Relaxed structures: Pnma FeB(210) on Pm-3m BaMoO3(100)

1 cell of FeB(210) on 2 of BaMoO3(100), with [001] along [010]; the film is strained by +0.7% and −0.9% in the plane and +0.1% along its normal. The learned potential PET-MAD placed the film on the substrate, for up to three pairs of terminations. DFT then relaxed up to 6 Å on each side of the interface, with the rest of the substrate held and the rest of the film rigid, and the same atoms of each slab alone.

The strained slab of Pnma FeB(210) alone (24 B and 24 Fe atoms), relaxed in r2SCAN+rVV10:
48
Lattice="4.0299 0 0 0 8.0599 0 0 0 24" pbc="T T F"
B 0.47 0.516 6.686
B 3.56 4.546 6.686
Fe 3.487 2.453 6.951
Fe 0.542 6.483 6.95
B 1.46 1.875 7.129
B 2.57 5.904 7.129
Fe 2.508 0.032 7.237
Fe 1.522 4.062 7.237
B 0.596 2.686 8.611
B 3.433 6.715 8.611
Fe 0.537 0.538 8.827
Fe 3.493 4.568 8.827
Fe 2.548 2.146 9.196
Fe 1.481 6.176 9.196
B 1.475 4.023 9.371
B 2.554 8.053 9.371
B 3.492 0.799 10.649
B 0.538 4.829 10.649
Fe 0.52 2.68 10.769
Fe 3.51 6.71 10.769
Fe 1.487 0.258 11.217
Fe 2.543 4.288 11.217
B 2.561 2.14 11.358
B 1.469 6.17 11.358
B 3.484 2.941 12.642
B 0.546 6.971 12.642
Fe 3.502 0.792 12.783
Fe 0.528 4.822 12.783
Fe 1.487 2.399 13.215
Fe 2.543 6.429 13.215
B 1.469 0.251 13.356
B 2.561 4.281 13.356
B 0.546 1.052 14.64
B 3.484 5.082 14.64
Fe 3.502 2.933 14.781
Fe 0.528 6.963 14.781
Fe 2.543 0.511 15.213
Fe 1.487 4.54 15.213
B 1.469 2.392 15.354
B 2.561 6.422 15.354
B 0.546 3.193 16.638
B 3.484 7.223 16.638
Fe 0.528 1.044 16.78
Fe 3.502 5.074 16.78
Fe 2.543 2.652 17.211
Fe 1.487 6.682 17.211
B 2.561 0.503 17.352
B 1.469 4.533 17.352
